Relaxed structures: F-43m ZnTe(100) on R-3m BaSiF6(11-20)

6 cells of ZnTe(100) on 4 of BaSiF6(11-20), with [011] along [2-201]; the film is strained by +4.3% and −1.4% in the plane and −1.5% along its normal. The learned potential PET-MAD placed the film on the substrate, for up to three pairs of terminations. DFT then relaxed up to 6 Å on each side of the interface, with the rest of the substrate held and the rest of the film rigid, and the same atoms of each slab alone.

The strained slab of F-43m ZnTe(100) alone (36 Te and 36 Zn atoms), relaxed in r2SCAN+rVV10:
72
Lattice="-6.0463 6.0493 0 -6.7965 -12.0987 0 0 0 28.8" pbc="T T F"
Zn -9.042 -9.044 6.787
Te -7.245 -7.379 6.81
Te -10.579 -4.669 6.811
Te -4.284 -4.669 6.81
Zn -8.793 -2.994 6.786
Zn -2.496 -2.995 6.785
Te -6.994 -1.328 6.807
Te -4.034 1.379 6.81
Te -6.746 4.72 6.808
Zn -5.894 -9.052 8.413
Zn -8.914 -6.027 8.418
Zn -5.644 -3.002 8.411
Zn -8.664 0.023 8.417
Zn -2.368 0.023 8.418
Zn -5.394 3.047 8.411
Te -7.532 -10.557 9.892
Te -10.546 -7.549 9.89
Te -4.248 -7.549 9.89
Te -7.282 -4.507 9.892
Te -3.999 -1.5 9.89
Te -7.032 1.541 9.891
Zn -9.04 -9.054 11.428
Zn -12.063 -6.03 11.428
Zn -5.767 -6.03 11.428
Zn -8.79 -3.005 11.428
Zn -2.493 -3.005 11.428
Zn -5.516 0.02 11.428
Te -7.402 -7.541 12.886
Te -10.426 -4.517 12.886
Te -4.129 -4.517 12.886
Te -7.152 -1.492 12.886
Te -0.856 -1.492 12.886
Te -3.879 1.533 12.886
Zn -5.892 -9.054 14.424
Zn -8.915 -6.03 14.424
Zn -5.642 -3.005 14.424
Zn -8.665 0.02 14.424
Zn -2.368 0.02 14.424
Zn -5.391 3.044 14.424
Te -7.527 -10.566 15.882
Te -10.551 -7.541 15.882
Te -4.254 -7.541 15.882
Te -7.277 -4.517 15.882
Te -4.004 -1.492 15.882
Te -7.027 1.533 15.882
Zn -9.04 -9.054 17.42
Zn -12.063 -6.03 17.42
Zn -5.767 -6.03 17.42
Zn -8.79 -3.005 17.42
Zn -2.493 -3.005 17.42
Zn -5.516 0.02 17.42
Te -7.394 -7.529 18.879
Te -10.435 -4.529 18.876
Te -4.139 -4.529 18.876
Te -7.144 -1.48 18.879
Te -0.848 -1.48 18.879
Te -3.889 1.52 18.876
Zn -5.89 -9.055 20.431
Zn -8.916 -6.028 20.438
Zn -5.64 -3.006 20.431
Zn -8.666 0.022 20.438
Zn -2.37 0.022 20.438
Zn -5.39 3.043 20.431
Te -7.727 -10.347 21.966
Te -10.355 -7.755 21.967
Zn -12.06 -6.022 22.015
Zn -5.763 -6.022 22.015
Te -7.477 -4.298 21.966
Te -10.105 -1.705 21.967
Te -3.809 -1.705 21.967
Zn -5.513 0.027 22.015
Te -7.226 1.752 21.966

The interface (24 Ba, 144 F, 24 Si, 36 Te and 36 Zn atoms), relaxed in r2SCAN+rVV10:
264
Lattice="-6.0463 6.0493 0 -6.7965 -12.0987 0 0 0 56" pbc="T T F"
F -11.534 -6.678 7.592
F -6.812 -6.678 7.592
F -9.434 -5.425 7.588
F -4.712 -5.425 7.588
F -8.136 -0.628 7.592
F -3.413 -0.628 7.592
F -6.036 0.625 7.588
F -1.314 0.625 7.588
F -9.691 -7.578 8.745
F -4.969 -7.578 8.745
Si -10.48 -6.052 8.72
Si -5.758 -6.052 8.72
F -11.269 -4.526 8.748
F -6.547 -4.526 8.748
F -6.293 -1.528 8.745
F -1.571 -1.528 8.745
Si -7.082 -0.002 8.72
Si -2.36 -0.002 8.72
F -7.871 1.524 8.748
F -3.148 1.524 8.748
Ba -7.456 -9.075 8.869
Ba -8.78 -3.026 8.869
Ba -4.058 -3.026 8.869
Ba -5.382 3.023 8.869
F -11.525 -6.618 9.96
F -6.803 -6.618 9.96
F -9.427 -5.483 9.954
F -4.705 -5.483 9.954
F -8.127 -0.569 9.96
F -3.405 -0.569 9.96
F -6.029 0.566 9.954
F -1.307 0.566 9.954
F -6.18 -9.609 11.215
F -8.737 -8.54 11.215
F -7.505 -3.559 11.215
F -2.782 -3.559 11.215
F -10.061 -2.491 11.215
F -5.339 -2.491 11.215
F -4.106 2.49 11.215
F -6.663 3.558 11.215
Si -5.097 -9.074 12.411
F -10.521 -7.536 12.399
F -5.799 -7.536 12.399
Ba -8.12 -6.05 12.355
F -10.44 -4.563 12.4
F -5.718 -4.563 12.4
Si -6.421 -3.025 12.411
Si -1.699 -3.025 12.411
F -7.123 -1.487 12.399
F -2.4 -1.487 12.399
Ba -9.444 -0.001 12.355
Ba -4.721 -0.001 12.355
F -7.042 1.486 12.4
F -2.32 1.486 12.4
Si -3.023 3.024 12.411
Ba -6.045 6.048 12.355
F -6.185 -9.61 13.59
F -8.732 -8.538 13.59
F -7.509 -3.56 13.59
F -2.786 -3.56 13.59
F -10.056 -2.489 13.59
F -5.334 -2.489 13.59
F -4.11 2.489 13.59
F -6.658 3.56 13.59
F -11.569 -6.585 14.78
F -6.847 -6.585 14.78
F -9.394 -5.514 14.78
F -4.672 -5.514 14.78
F -8.171 -0.536 14.78
F -3.448 -0.536 14.78
F -5.996 0.536 14.78
F -1.274 0.536 14.78
Ba -7.458 -9.074 15.968
F -9.776 -7.592 15.968
F -5.054 -7.592 15.968
Si -10.482 -6.049 15.968
Si -5.759 -6.049 15.968
F -11.188 -4.506 15.968
F -6.465 -4.506 15.968
Ba -8.783 -3.025 15.968
Ba -4.06 -3.025 15.968
F -6.378 -1.543 15.968
F -1.655 -1.543 15.968
Si -7.083 0 15.968
Si -2.361 0 15.968
F -7.789 1.543 15.968
F -3.067 1.543 15.968
Ba -5.384 3.025 15.968
F -11.569 -6.585 17.155
F -6.847 -6.585 17.155
F -9.394 -5.514 17.155
F -4.672 -5.514 17.155
F -8.171 -0.536 17.155
F -3.448 -0.536 17.155
F -5.996 0.536 17.155
F -1.274 0.536 17.155
F -6.185 -9.61 18.346
F -8.732 -8.538 18.346
F -7.509 -3.56 18.346
F -2.786 -3.56 18.346
F -10.056 -2.489 18.346
F -5.334 -2.489 18.346
F -4.11 2.489 18.346
F -6.658 3.56 18.346
Si -5.097 -9.074 19.533
F -10.526 -7.531 19.533
F -5.803 -7.531 19.533
Ba -8.121 -6.049 19.533
Ba -3.398 -6.049 19.533
F -10.438 -4.568 19.533
F -5.715 -4.568 19.533
Si -6.421 -3.025 19.533
Si -1.699 -3.025 19.533
F -7.127 -1.482 19.533
F -2.405 -1.482 19.533
Ba -4.722 0 19.533
Ba 0 0 19.533
F -7.04 1.482 19.533
F -2.317 1.482 19.533
Si -3.023 3.025 19.533
F -6.185 -9.61 20.721
F -8.732 -8.538 20.721
F -7.509 -3.56 20.721
F -2.786 -3.56 20.721
F -10.056 -2.489 20.721
F -5.334 -2.489 20.721
F -4.11 2.489 20.721
F -6.658 3.56 20.721
F -11.569 -6.585 21.911
F -6.847 -6.585 21.911
F -9.394 -5.514 21.911
F -4.672 -5.514 21.911
F -8.171 -0.536 21.911
F -3.448 -0.536 21.911
F -5.996 0.536 21.911
F -1.274 0.536 21.911
Ba -7.46 -9.074 23.129
F -9.784 -7.588 23.102
F -5.054 -7.587 23.085
Si -5.758 -6.05 23.088
Si -10.483 -6.047 23.09
F -11.181 -4.504 23.107
F -6.462 -4.51 23.112
Ba -8.78 -3.031 23.133
Ba -4.058 -3.024 23.136
F -6.37 -1.539 23.097
F -1.656 -1.532 23.117
Si -7.08 -0.004 23.083
Si -2.364 0.005 23.087
F -7.794 1.529 23.091
F -3.07 1.54 23.088
Ba -5.388 3.032 23.133
F -11.57 -6.574 24.28
F -6.829 -6.591 24.288
F -9.389 -5.527 24.277
F -4.671 -5.517 24.278
F -8.161 -0.541 24.276
F -3.451 -0.53 24.276
F -6.005 0.542 24.278
F -1.286 0.536 24.285
F -6.192 -9.619 25.525
F -8.731 -8.524 25.521
F -2.727 -3.572 25.525
F -10.119 -2.455 25.466
F -5.385 -2.469 25.525
F -4.047 2.459 25.464
F -7.506 -3.586 25.561
F -6.667 3.589 25.558
F -10.583 -7.521 26.638
Ba -8.115 -6.05 26.631
F -10.381 -4.573 26.636
Ba -9.425 0.016 26.586
Ba -4.739 -0.011 26.589
Ba -0.004 0.003 26.633
Si -9.83 -9.059 26.719
F -5.642 -4.567 26.719
Si -11.134 -3.036 26.72
F -2.477 -1.48 26.716
F -5.849 -7.549 26.761
Si -6.421 -3.039 26.775
Si -1.698 -3.006 26.778
F -7.204 -1.506 26.775
F -6.961 1.514 26.78
F -2.271 1.504 26.758
F -10.018 -2.471 27.815
F -4.14 2.47 27.819
F -6.113 -9.7 27.886
F -8.803 -8.448 27.885
F -7.439 -3.675 27.931
F -2.764 -3.622 27.888
F -5.352 -2.424 27.888
F -6.723 3.676 27.931
Te -10.459 -6.044 29.855
Te -4.604 -6.346 29.978
Te -3.455 0.307 29.969
Zn -9.345 -7.211 31.755
Zn -11.544 -4.85 31.753
Zn -5.345 -4.838 31.801
Zn -2.698 -1.18 31.802
Zn -9.114 -1.123 31.758
Zn -4.973 1.156 31.754
Te -7.046 0.018 33.009
Te -7.353 -6.024 33.115
Te -4.024 -3.01 33.147
Te -0.696 0.011 33.115
Te -10.315 -3.006 33.191
Te -3.777 3.037 33.189
Zn -5.834 -7.532 34.668
Zn -8.798 -4.523 34.703
Zn -5.577 -1.483 34.665
Zn -8.517 1.514 34.666
Zn -2.214 1.515 34.669
Zn -5.296 4.555 34.701
Te -7.422 -9.058 36.132
Te -10.445 -6.033 36.132
Te -4.149 -6.033 36.132
Te -7.172 -3.009 36.132
Te -3.899 0.016 36.132
Te -6.922 3.041 36.132
Zn -8.934 -7.546 37.67
Zn -11.957 -4.522 37.67
Zn -5.661 -4.522 37.67
Zn -8.684 -1.497 37.67
Zn -2.388 -1.497 37.67
Zn -5.411 1.528 37.67
Te -7.297 -6.033 39.128
Te -10.32 -3.009 39.128
Te -4.024 -3.009 39.128
Te -7.047 0.016 39.128
Te -0.75 0.016 39.128
Te -3.773 3.041 39.128
Zn -5.786 -7.547 40.666
Zn -8.809 -4.522 40.666
Zn -5.536 -1.497 40.666
Zn -8.559 1.528 40.666
Zn -2.263 1.528 40.666
Zn -5.286 4.552 40.666
Te -7.422 -9.058 42.124
Te -10.445 -6.033 42.124
Te -4.149 -6.033 42.124
Te -7.172 -3.009 42.124
Te -3.899 0.016 42.124
Te -6.922 3.041 42.124
Zn -8.956 -7.534 43.657
Zn -11.936 -4.535 43.656
Zn -5.64 -4.536 43.656
Zn -8.706 -1.484 43.657
Zn -2.409 -1.484 43.657
Zn -5.39 1.514 43.656
Te -7.298 -6.032 45.112
Te -7.048 0.018 45.112
Te -0.751 0.018 45.112
Te -10.323 -3.008 45.151
Te -4.026 -3.008 45.151
Te -3.776 3.041 45.151
Zn -8.604 -10.138 46.523
Zn -6.237 -7.973 46.529
Zn -8.354 -4.088 46.523
Zn -5.987 -1.924 46.529
Zn -8.104 1.961 46.523
Zn -5.737 4.126 46.529
Te -7.425 -9.054 48.431
Te -7.175 -3.005 48.431
Te -6.925 3.045 48.431

The strained slab of F-43m ZnTe(100) alone (36 Te and 36 Zn atoms), relaxed in r2SCAN+rVV10:
72
Lattice="-6.0463 6.0493 0 -6.7965 -12.0987 0 0 0 32" pbc="T T F"
Te -10.45 -6.029 6.705
Te -4.154 -6.029 6.706
Te -3.904 0.02 6.707
Zn -9.328 -7.132 8.631
Zn -11.56 -4.913 8.63
Zn -5.264 -4.913 8.632
Zn -9.078 -1.083 8.632
Zn -2.781 -1.082 8.633
Zn -5.013 1.137 8.632
Te -7.296 -6.024 9.954
Te -10.319 -3 9.998
Te -4.022 -3 9.998
Te -7.046 0.026 9.954
Te -0.749 0.027 9.954
Te -3.771 3.05 9.998
Zn -5.808 -7.545 11.529
Zn -8.787 -4.506 11.53
Zn -5.557 -1.495 11.529
Zn -8.536 1.543 11.53
Zn -2.24 1.543 11.53
Zn -5.307 4.554 11.529
Te -7.42 -9.052 12.981
Te -10.444 -6.027 12.981
Te -4.147 -6.027 12.981
Te -7.17 -3.003 12.981
Te -3.897 0.022 12.981
Te -6.92 3.047 12.981
Zn -8.933 -7.54 14.519
Zn -11.956 -4.516 14.519
Zn -5.66 -4.516 14.519
Zn -8.683 -1.491 14.519
Zn -2.386 -1.491 14.519
Zn -5.409 1.534 14.519
Te -7.295 -6.027 15.977
Te -10.319 -3.003 15.977
Te -4.022 -3.003 15.977
Te -7.045 0.022 15.977
Te -0.749 0.022 15.977
Te -3.772 3.047 15.977
Zn -5.785 -7.54 17.515
Zn -8.808 -4.516 17.515
Zn -5.535 -1.491 17.515
Zn -8.558 1.534 17.515
Zn -2.261 1.534 17.515
Zn -5.284 4.558 17.515
Te -7.42 -9.052 18.973
Te -10.444 -6.027 18.973
Te -4.147 -6.027 18.973
Te -7.17 -3.003 18.973
Te -3.897 0.022 18.973
Te -6.92 3.047 18.973
Zn -8.955 -7.527 20.506
Zn -11.935 -4.529 20.506
Zn -5.639 -4.529 20.506
Zn -8.704 -1.478 20.506
Zn -2.408 -1.478 20.506
Zn -5.388 1.52 20.506
Te -7.296 -6.026 21.961
Te -10.321 -3.002 22.001
Te -4.025 -3.002 22.001
Te -7.046 0.024 21.961
Te -0.75 0.024 21.961
Te -3.775 3.047 22.001
Zn -8.603 -10.132 23.372
Zn -6.236 -7.967 23.378
Zn -8.353 -4.082 23.372
Zn -5.986 -1.918 23.378
Zn -8.103 1.967 23.372
Zn -5.736 4.132 23.378
Te -7.424 -9.048 25.28
Te -7.174 -2.999 25.28
Te -6.923 3.051 25.28
